Relaxed structures: C2/m Sc2Si2O7(110) on I-42d AgAlS2(101)

4 cells of Sc2Si2O7(110) on 3 of AgAlS2(101), with [1-14] along [1-3-1]; the film is strained by +4.7% and −3.2% in the plane and −0.4% along its normal. The learned potential PET-MAD placed the film on the substrate, for up to three pairs of terminations. DFT then relaxed up to 6 Å on each side of the interface, with the rest of the substrate held and the rest of the film rigid, and the same atoms of each slab alone.

The interface (24 Ag, 24 Al, 112 O, 48 S, 32 Sc and 32 Si atoms), relaxed in r2SCAN+rVV10:
272
Lattice="8.5612 5.8781 0 -8.5612 5.8781 0 0 0 53.76" pbc="T T F"
S -3.704 2.576 7.112
S 2.004 2.576 7.112
S -0.85 8.454 7.112
Ag 0.199 1.154 7.589
Ag -2.655 7.032 7.589
Ag 3.053 7.032 7.589
Ag -5.409 3.887 8.371
Ag 0.299 3.887 8.371
Ag -2.555 9.765 8.371
S -4.406 6.165 8.918
S 1.302 6.165 8.918
S 7.01 6.165 8.918
Al -2.93 2.108 9.131
Al 2.778 2.108 9.131
Al -0.076 7.986 9.131
S -1.7 3.885 9.857
S 4.008 3.885 9.857
S 1.154 9.763 9.857
Al -2.849 5.718 10.508
Al 2.859 5.718 10.508
Al 0.005 11.596 10.508
S 1.434 1.535 10.894
S -1.419 7.413 10.894
S 4.288 7.413 10.894
Ag -0.021 3.453 11.731
Ag -2.875 9.331 11.731
Ag 2.833 9.331 11.731
S -4.029 5.259 12.367
S 1.679 5.259 12.367
S 7.386 5.259 12.367
Ag -5.707 7.075 12.99
Ag 0 7.075 12.99
Ag 5.707 7.075 12.99
S -1.427 3.135 13.834
S 4.281 3.135 13.834
S 1.427 9.013 13.834
Al -2.854 4.829 14.238
Al 2.854 4.829 14.238
Al 0 10.707 14.238
S -7.386 6.645 14.861
S -1.679 6.645 14.861
S 4.029 6.645 14.861
Al 0 2.583 15.485
Al -2.854 8.461 15.485
Al 2.854 8.461 15.485
S -4.281 4.276 15.889
S 1.427 4.276 15.889
S -1.427 10.154 15.889
Ag -5.707 6.214 16.733
Ag 0 6.214 16.733
Ag 5.708 6.214 16.733
S -1.175 2.152 17.356
S -4.029 8.03 17.356
S 1.679 8.03 17.356
Ag -2.854 3.968 17.98
Ag 2.854 3.968 17.98
Ag 0 9.846 17.98
S -7.134 5.906 18.824
S -1.427 5.906 18.824
S 4.281 5.906 18.824
Al 0 1.722 19.227
Al -2.854 7.6 19.227
Al 2.854 7.6 19.227
S -4.532 3.538 19.851
S 1.175 3.538 19.851
S -1.679 9.416 19.851
Al -5.707 5.353 20.475
Al 0 5.353 20.475
Al 5.707 5.353 20.475
S -1.429 1.168 20.887
S 1.436 7.024 20.913
S -4.337 7.116 20.854
Ag 0.06 9.026 21.681
Ag -2.934 3.039 21.807
Ag 2.712 3.147 21.874
S -1.201 4.838 22.345
S 4.529 4.917 22.326
S -6.838 4.976 22.349
Ag -2.774 6.738 22.805
Ag -0.11 0.781 23.015
Ag 2.525 6.4 23.162
S 4.026 8.453 23.739
S -1.367 8.671 23.795
S 1.248 2.745 23.947
Al -5.446 4.654 24.096
Al 5.772 4.486 24.158
Al -0.26 4.411 24.362
S -4.306 6.44 24.806
S 6.956 6.147 24.99
S 0.893 6.239 25.129
Al 2.96 2.321 25.318
Al 5.392 7.704 25.34
Al 0.217 8.432 25.335
S 4.046 4.273 25.573
S 1.64 10.202 25.719
S -1.872 3.605 25.761
O 2.755 2.215 27.115
O 4.959 7.241 27.087
O -0.079 8.543 27.053
O -1.311 5.781 27.452
O 0.181 1.802 27.651
O -3.973 4.958 27.766
O 2.356 6.781 27.762
O -2.384 9.232 27.837
Sc -1.695 2.065 27.89
Sc 0.384 6.592 27.949
Sc 4.316 3.456 27.993
Sc -5.821 4.834 27.984
Si 3.858 6.727 28.236
Si 1.614 1.991 28.269
Si -0.881 9.213 28.313
Si -2.474 5.178 28.353
O 4.222 5.262 28.929
O -2.036 3.716 29.033
O -6.431 6.513 29.03
O -0.493 10.65 29.022
O 1.761 3.306 29.236
O -0.365 8.067 29.337
O 4.083 7.808 29.443
O -2.618 6.22 29.582
O 6.808 7.012 29.743
O 0.449 5.575 29.817
O 2.536 9.908 29.825
O -4.018 8.492 29.911
Si 7.487 5.639 30.326
Si 1.08 4.218 30.453
Si -3.292 7.208 30.641
Si 3.236 8.62 30.57
Sc -2.108 2.95 30.95
Sc 4.326 4.485 30.955
Sc -6.408 5.886 31.001
Sc -0.021 7.323 31.088
O -0.012 3.262 31.234
O 6.413 4.712 31.161
O 0.176 0.193 31.301
O 2.114 7.677 31.293
O 2.347 4.635 31.412
O -4.401 6.27 31.402
O -4.084 3.208 31.535
O -2.019 7.584 31.616
O -2.117 4.61 32.441
O 4.299 6.079 32.444
O -1.853 1.484 32.453
O 2.12 1.661 32.484
O -6.153 4.429 32.457
O 0.314 5.866 32.499
O -4.026 8.896 32.476
O 0.005 9.009 32.476
Sc 0.143 1.876 32.898
Sc -4.138 4.815 32.898
Sc 2.283 6.285 32.898
Sc -1.997 9.224 32.898
Si -0.817 5.054 33.314
Si 5.604 6.524 33.314
Si -5.097 7.993 33.314
Si 1.323 9.463 33.314
O -0.257 3.7 34.055
O 6.164 5.169 34.055
O -4.538 6.639 34.055
O 1.883 8.108 34.055
O 3.057 3.178 34.459
O -1.224 6.117 34.459
O 5.197 7.587 34.459
O 0.916 10.526 34.459
O -0.058 1.191 34.852
O -4.339 4.13 34.852
O 2.082 5.6 34.852
O -2.199 8.539 34.852
Si -3.779 2.778 35.596
Si 2.641 4.247 35.596
Si -8.06 5.717 35.596
Si -1.639 7.186 35.596
Sc -0.459 3.017 36.011
Sc 5.962 4.487 36.011
Sc -4.74 5.956 36.011
Sc 1.681 7.426 36.011
O -2.448 3.211 36.449
O 3.973 4.68 36.449
O -6.729 6.15 36.449
O -0.308 7.619 36.449
O 1.55 3.388 36.461
O -2.73 6.327 36.461
O 3.691 7.797 36.461
O -0.59 10.736 36.461
O -0.237 1.539 37.512
O -4.518 4.478 37.512
O -0.518 4.66 37.526
O 1.903 5.948 37.512
O 5.903 6.13 37.526
O -4.799 7.599 37.526
O -2.378 8.887 37.512
O 1.622 9.069 37.526
Sc 1.774 1.911 37.964
Sc -2.507 4.85 37.964
Sc 3.914 6.319 37.964
Sc -0.367 9.258 37.964
Si 0.814 5.089 38.379
Si 7.235 6.558 38.379
Si -3.467 8.028 38.379
Si 2.954 9.497 38.379
O 1.373 3.734 39.12
O -2.907 6.673 39.12
O 3.514 8.143 39.12
O -0.767 11.082 39.12
O -1.733 1.743 39.525
O -6.014 4.682 39.525
O 0.407 6.152 39.525
O -3.874 9.091 39.525
O 1.572 1.226 39.917
O -2.708 4.165 39.917
O 3.713 5.635 39.917
O -0.568 8.573 39.917
Si -2.149 2.812 40.662
Si 4.272 4.282 40.662
Si -6.429 5.751 40.662
Si -0.009 7.221 40.662
Sc 1.172 3.052 41.076
Sc -3.109 5.991 41.076
Sc 3.312 7.46 41.076
Sc -0.969 10.399 41.076
O -0.817 3.245 41.514
O 3.181 3.423 41.526
O 5.604 4.715 41.514
O -5.098 6.184 41.514
O -1.099 6.362 41.526
O 1.323 7.654 41.514
O 5.322 7.831 41.526
O 1.041 10.77 41.526
O 1.118 4.708 42.488
O 7.539 6.177 42.488
O -3.163 7.647 42.488
O 3.258 9.116 42.488
O 1.378 1.631 42.649
O -2.903 4.57 42.649
O 3.518 6.04 42.649
O -0.762 8.979 42.649
Sc -0.852 4.89 43.007
Sc 5.569 6.36 43.007
Sc -5.132 7.829 43.007
Sc 1.289 9.299 43.007
Si 0.242 0.746 43.425
Si -4.039 3.685 43.425
Si 2.382 5.154 43.425
Si -1.898 8.094 43.425
O 3.008 3.805 44.118
O -1.273 6.744 44.118
O 5.148 8.213 44.118
O 0.867 11.152 44.118
O -0.376 1.683 44.584
O -4.656 4.622 44.584
O 1.765 6.092 44.584
O -2.516 9.031 44.584
O -0.816 4.275 45.006
O 5.605 5.745 45.006
O -5.097 7.214 45.006
O 1.324 8.684 45.006
Si -0.448 2.825 45.763
Si 5.973 4.294 45.763
Si -4.729 5.764 45.763
Si 1.692 7.233 45.763
Sc 2.972 3.076 45.975
Sc -1.309 6.015 45.975
Sc 5.112 7.484 45.975
Sc 0.831 10.424 45.975
O 1.024 2.987 46.421
O -3.256 5.926 46.421
O 3.164 7.396 46.421
O -1.116 10.335 46.421
O -1.753 2.433 46.644
O 4.668 3.903 46.644
O -6.034 5.372 46.644
O 0.387 6.842 46.644

The strained slab of C2/m Sc2Si2O7(110) alone (112 O, 32 Sc and 32 Si atoms), relaxed in r2SCAN+rVV10:
176
Lattice="8.5612 5.8781 0 -8.5612 5.8781 0 0 0 33.6" pbc="T T F"
O 3.081 2.477 7.15
O 0.941 9.824 7.149
O -1.2 5.415 7.15
O 5.221 6.885 7.15
O 0.306 1.938 7.384
O -3.975 4.878 7.383
O 2.446 6.347 7.384
O -1.834 9.286 7.384
Sc -1.647 1.842 7.807
Sc 4.774 3.312 7.807
Sc -5.927 4.781 7.807
Sc 0.493 6.251 7.807
Si 1.78 2.093 8.035
Si -2.501 5.032 8.036
Si 3.92 6.502 8.036
Si -0.36 9.44 8.035
O -2.14 3.577 8.787
O 4.281 5.047 8.787
O -6.421 6.516 8.787
O 0 7.985 8.787
O 1.721 3.234 9.214
O -2.559 6.173 9.214
O 3.862 7.643 9.214
O -0.419 10.581 9.214
O 0.462 5.522 9.667
O 6.883 6.992 9.668
O -3.819 8.461 9.667
O 2.602 9.931 9.667
Si 1.086 4.173 10.362
Si 7.507 5.642 10.362
Si -3.195 7.111 10.362
Si 3.226 8.581 10.362
Sc -2.107 2.966 10.783
Sc 4.314 4.436 10.783
Sc -6.387 5.905 10.783
Sc 0.034 7.375 10.783
O -0.052 3.289 11.134
O 6.369 4.759 11.134
O -4.333 6.228 11.134
O 2.088 7.698 11.134
O 0.205 0.216 11.305
O -4.076 3.155 11.305
O 2.345 4.624 11.305
O -1.935 7.563 11.305
O -1.859 1.498 12.273
O 2.151 1.673 12.261
O -6.139 4.438 12.273
O -2.129 4.612 12.262
O 0.282 5.907 12.273
O 4.291 6.081 12.262
O -3.999 8.846 12.273
O 0.011 9.02 12.262
Sc 0.147 1.873 12.71
Sc -4.134 4.812 12.71
Sc 2.287 6.282 12.71
Sc -1.994 9.22 12.71
Si -0.813 5.051 13.125
Si 5.607 6.521 13.125
Si -5.094 7.99 13.125
Si 1.327 9.46 13.125
O -0.254 3.696 13.866
O 6.167 5.166 13.866
O -4.534 6.636 13.866
O 1.886 8.105 13.866
O 3.06 3.175 14.27
O -1.22 6.114 14.27
O 5.201 7.584 14.27
O 0.92 10.523 14.27
O -0.055 1.188 14.663
O -4.336 4.127 14.663
O 2.085 5.597 14.663
O -2.195 8.536 14.663
Si -3.776 2.775 15.408
Si 2.645 4.244 15.408
Si -8.057 5.714 15.408
Si -1.636 7.183 15.408
Sc -0.455 3.014 15.822
Sc 5.966 4.484 15.822
Sc -4.736 5.953 15.822
Sc 1.685 7.423 15.822
O -2.445 3.208 16.26
O 1.554 3.385 16.272
O 3.976 4.677 16.26
O -6.725 6.146 16.26
O -2.727 6.324 16.272
O -0.304 7.616 16.26
O 3.694 7.793 16.272
O -0.586 10.732 16.272
O -0.234 1.536 17.324
O -4.514 4.475 17.324
O -0.515 4.657 17.337
O 1.906 5.945 17.324
O 5.906 6.127 17.337
O -4.795 7.596 17.337
O -2.374 8.884 17.324
O 1.626 9.066 17.337
Sc 1.777 1.907 17.775
Sc -2.503 4.846 17.775
Sc 3.917 6.316 17.775
Sc -0.363 9.255 17.775
Si 0.817 5.086 18.191
Si 7.238 6.555 18.191
Si -3.463 8.025 18.191
Si 2.958 9.494 18.191
O 1.377 3.731 18.931
O -2.904 6.67 18.931
O 3.517 8.14 18.931
O -0.763 11.079 18.931
O -1.73 1.74 19.336
O -6.011 4.679 19.336
O 0.41 6.149 19.336
O -3.87 9.088 19.336
O 1.576 1.223 19.729
O -2.705 4.162 19.729
O 3.716 5.631 19.729
O -0.565 8.57 19.729
Si -2.145 2.809 20.473
Si 4.276 4.279 20.473
Si -6.426 5.748 20.473
Si -0.005 7.218 20.473
Sc 1.175 3.049 20.887
Sc -3.105 5.988 20.887
Sc 3.316 7.457 20.887
Sc -0.965 10.396 20.887
O -0.814 3.242 21.326
O 3.185 3.42 21.338
O 5.607 4.712 21.326
O -5.095 6.181 21.326
O -1.096 6.359 21.338
O 1.326 7.651 21.326
O 5.325 7.828 21.338
O 1.044 10.767 21.338
O 1.122 4.705 22.299
O 7.542 6.174 22.299
O -3.159 7.644 22.299
O 3.262 9.113 22.299
O 1.381 1.628 22.46
O -2.899 4.567 22.46
O 3.522 6.037 22.46
O -0.759 8.976 22.46
Sc -0.848 4.887 22.818
Sc 5.573 6.357 22.818
Sc -5.129 7.826 22.818
Sc 1.292 9.296 22.818
Si 0.245 0.743 23.236
Si -4.035 3.682 23.236
Si 2.386 5.151 23.236
Si -1.895 8.09 23.236
O 3.011 3.802 23.929
O -1.27 6.741 23.929
O 5.151 8.21 23.929
O 0.871 11.149 23.929
O -0.372 1.68 24.395
O -4.653 4.619 24.395
O 1.768 6.089 24.395
O -2.512 9.028 24.395
O -0.813 4.272 24.818
O 5.608 5.742 24.818
O -5.093 7.211 24.818
O 1.328 8.681 24.818
Si -0.444 2.822 25.574
Si 5.976 4.291 25.574
Si -4.725 5.761 25.574
Si 1.696 7.23 25.574
Sc 2.975 3.073 25.786
Sc -1.305 6.012 25.786
Sc 5.116 7.481 25.786
Sc 0.835 10.42 25.786
O 1.028 2.984 26.233
O -3.253 5.923 26.233
O 3.168 7.393 26.233
O -1.113 10.332 26.233
O -1.75 2.43 26.455
O 4.671 3.9 26.455
O -6.03 5.369 26.455
O 0.391 6.838 26.455

The interface (24 Ag, 24 Al, 112 O, 48 S, 32 Sc and 32 Si atoms), relaxed in r2SCAN+rVV10:
272
Lattice="8.5612 5.8781 0 -8.5612 5.8781 0 0 0 53.76" pbc="T T F"
S -4.347 6.231 7.04
S 1.361 6.231 7.04
S 7.068 6.231 7.04
S -1.622 3.973 7.841
S 4.085 3.973 7.841
S 1.232 9.851 7.841
Al -2.491 1.971 8.055
Al -5.345 7.849 8.055
Al 0.363 7.849 8.055
Al -2.877 5.673 8.59
Al 2.831 5.673 8.59
Al -0.023 11.551 8.59
S 1.316 1.601 9.111
S -1.538 7.479 9.111
S 4.169 7.479 9.111
Ag -0.135 3.585 9.851
Ag -2.989 9.463 9.851
Ag 2.718 9.463 9.851
S -4.016 5.254 10.519
S 1.691 5.254 10.519
S 7.399 5.254 10.519
Ag -5.702 7.072 11.099
Ag 0.005 7.072 11.099
Ag 5.713 7.072 11.099
S -1.427 3.135 11.989
S 4.281 3.135 11.989
S 1.427 9.013 11.989
Al -2.854 4.829 12.392
Al 2.854 4.829 12.392
Al 0 10.707 12.392
S -7.386 6.645 13.016
S -1.679 6.645 13.016
S 4.029 6.645 13.016
Al 0 2.583 13.64
Al -2.854 8.461 13.64
Al 2.854 8.461 13.64
S -4.281 4.276 14.043
S 1.427 4.276 14.043
S -1.427 10.154 14.043
Ag -5.707 6.214 14.887
Ag 0 6.214 14.887
Ag 5.708 6.214 14.887
S -1.175 2.152 15.511
S -4.029 8.03 15.511
S 1.679 8.03 15.511
Ag -2.854 3.968 16.135
Ag 2.854 3.968 16.135
Ag 0 9.846 16.135
S -7.134 5.906 16.978
S -1.427 5.906 16.978
S 4.281 5.906 16.978
Al 0 1.722 17.382
Al -2.854 7.6 17.382
Al 2.854 7.6 17.382
S -4.532 3.538 18.006
S 1.175 3.538 18.006
S -1.679 9.416 18.006
Al -5.707 5.353 18.63
Al 0 5.353 18.63
Al 5.707 5.353 18.63
S -1.427 1.169 19.033
S -4.281 7.047 19.033
S 1.427 7.047 19.033
Ag -2.854 3.107 19.877
Ag 2.854 3.107 19.877
Ag 0 8.985 19.877
S -6.883 4.923 20.501
S -1.175 4.923 20.501
S 4.532 4.923 20.501
Ag -0.051 0.791 21.116
Ag -2.918 6.668 21.141
Ag 2.674 6.609 21.233
S 1.343 2.755 21.929
S 4.229 8.548 21.938
S -1.436 8.588 21.95
Al 5.752 4.447 22.316
Al -5.717 4.398 22.356
Al -0.075 4.441 22.427
S -4.544 6.214 23.02
S 6.92 6.24 23.025
S 1.101 6.216 23.207
Al 2.83 2.205 23.537
Al -2.933 2.131 23.639
Al -0.153 8.058 23.741
S 4.087 4.061 23.762
S -1.612 3.939 24.027
S 1.308 9.809 23.962
Ag 0.368 0.321 24.538
Ag -2.881 6.081 24.922
Ag 2.734 5.811 25.136
Ag -3.025 8.984 25.368
Ag 2.825 8.771 25.464
S 2.038 1.869 25.569
S 4.753 7.322 25.555
Ag -0.231 2.837 25.729
S -1.079 7.655 25.712
O 2.637 4.648 27.35
O -3.734 5.839 27.316
O -1.426 1.657 27.416
O 0.648 9.172 27.487
O 5.343 3.989 27.595
O -1.021 5.182 27.616
O 3.264 8.518 27.899
Sc -3.303 2.332 28.004
O -7.423 6.643 28.007
Sc -5.48 6.754 27.958
Sc -1.212 9.646 28.003
Sc 0.889 5.35 28.076
Si 3.879 4.12 28.275
Si -2.477 5.461 28.277
Si -0.353 1.077 28.476
Si 1.769 8.598 28.478
O 3.504 2.641 28.946
O 1.337 7.084 29.045
O -2.859 4.055 29.062
O 7.639 5.521 29.072
O -2.373 6.662 29.384
O 3.952 5.18 29.515
O -0.359 2.189 29.668
O 1.725 9.587 29.761
O 0.949 4.545 29.898
O -5.376 6.017 29.903
O 5.279 7.458 29.88
O -1.168 8.938 29.87
Si 4.643 6.145 30.619
Si -1.787 7.598 30.575
Si 0.351 3.226 30.677
Si -6.037 4.748 30.704
Sc -2.863 3.458 31.047
Sc -5.019 7.885 31
Sc -0.72 10.799 31.043
Sc 1.408 6.438 31.059
O 1.525 2.371 31.417
O -4.894 3.833 31.437
O 5.776 5.26 31.398
O -0.653 6.732 31.372
O 3.382 6.633 31.549
O -3.053 8.068 31.497
O -0.9 3.699 31.618
O -7.314 5.225 31.62
O -0.71 0.725 32.527
O 3.585 3.666 32.534
O 1.177 4.967 32.523
O -2.839 5.139 32.534
O -5.242 6.435 32.52
O 5.443 7.887 32.529
O 1.434 8.068 32.53
O -0.977 9.349 32.52
Sc 1.3 0.928 32.976
Sc 5.581 3.867 32.976
Sc -0.84 5.337 32.976
Sc 3.441 8.276 32.976
Si 2.26 4.107 33.392
Si -4.161 5.576 33.392
Si 6.541 7.046 33.392
Si 0.12 8.515 33.392
O 1.7 2.752 34.133
O -4.72 4.222 34.133
O 5.981 5.691 34.133
O -0.44 7.16 34.133
O -1.614 2.231 34.537
O 2.667 5.17 34.537
O -3.754 6.639 34.537
O 0.527 9.578 34.537
O -0.639 4.652 34.93
O -7.059 6.122 34.93
O 3.642 7.591 34.93
O -2.779 9.061 34.93
Si -1.198 3.3 35.675
Si 3.083 6.239 35.675
Si -3.339 7.708 35.675
Si 0.942 10.647 35.675
Sc 1.902 2.07 36.089
Sc -4.519 3.539 36.089
Sc 6.183 5.009 36.089
Sc -0.238 6.478 36.089
O -0.107 2.44 36.539
O -2.53 3.733 36.527
O 4.173 5.379 36.539
O 1.751 6.671 36.527
O -2.248 6.849 36.539
O -4.67 8.141 36.527
O 2.033 9.788 36.539
O -0.389 11.08 36.527
O 1.961 3.712 37.604
O -0.46 5 37.59
O -4.46 5.182 37.604
O -6.88 6.47 37.59
O 6.242 6.652 37.604
O 3.821 7.939 37.59
O -0.179 8.121 37.604
O -2.6 9.409 37.59
Sc -0.33 0.963 38.042
Sc 3.95 3.902 38.042
Sc -2.471 5.372 38.042
Sc 1.81 8.311 38.042
Si 0.63 4.141 38.458
Si -5.792 5.611 38.458
Si 4.91 7.08 38.458
Si -1.511 8.55 38.458
O 0.07 2.787 39.198
O 4.35 5.726 39.198
O -2.071 7.195 39.198
O 2.21 10.134 39.198
O -3.244 2.265 39.603
O 1.036 5.204 39.603
O -5.385 6.674 39.603
O -1.104 9.613 39.603
O -0.129 0.278 39.995
O 4.152 3.217 39.995
O -2.269 4.687 39.995
O 2.011 7.626 39.995
Si -2.829 3.334 40.74
Si 1.452 6.273 40.74
Si -4.969 7.743 40.74
Si -0.689 10.682 40.74
Sc 0.272 2.104 41.154
Sc 4.552 5.043 41.154
Sc -1.869 6.513 41.154
Sc 2.412 9.452 41.154
O 2.261 2.298 41.593
O -1.738 2.475 41.605
O -4.16 3.767 41.593
O 6.541 5.237 41.593
O 2.543 5.414 41.605
O 0.12 6.706 41.593
O -3.878 6.883 41.605
O 0.402 9.823 41.605
O 0.325 3.76 42.566
O -6.096 5.23 42.566
O 4.606 6.699 42.566
O -1.815 8.169 42.566
O 0.065 0.684 42.727
O 4.346 3.623 42.727
O -2.075 5.092 42.727
O 2.206 8.031 42.727
Sc 2.295 3.943 43.085
Sc -4.126 5.412 43.085
Sc 6.575 6.882 43.085
Sc 0.154 8.351 43.085
Si -0.939 4.207 43.503
Si -7.36 5.676 43.503
Si 3.342 7.146 43.503
Si -3.079 8.615 43.503
O -1.564 2.857 44.196
O 2.716 5.796 44.196
O -3.705 7.266 44.196
O 0.576 10.205 44.196
O -0.322 5.144 44.662
O -6.742 6.614 44.662
O 3.959 8.083 44.662
O -2.462 9.553 44.662
O 2.259 3.328 45.084
O -4.162 4.797 45.084
O 6.54 6.267 45.084
O 0.119 7.736 45.084
Si 1.891 1.877 45.841
Si -4.53 3.347 45.841
Si 6.172 4.816 45.841
Si -0.249 6.286 45.841
Sc -1.529 2.128 46.053
Sc 2.752 5.067 46.053
Sc -3.669 6.537 46.053
Sc 0.612 9.476 46.053
O 0.419 2.04 46.499
O 4.7 4.979 46.499
O -1.721 6.448 46.499
O 2.559 9.387 46.499
O -3.225 2.955 46.722
O 1.056 5.894 46.722
O -5.365 7.364 46.722
O -1.084 10.303 46.722
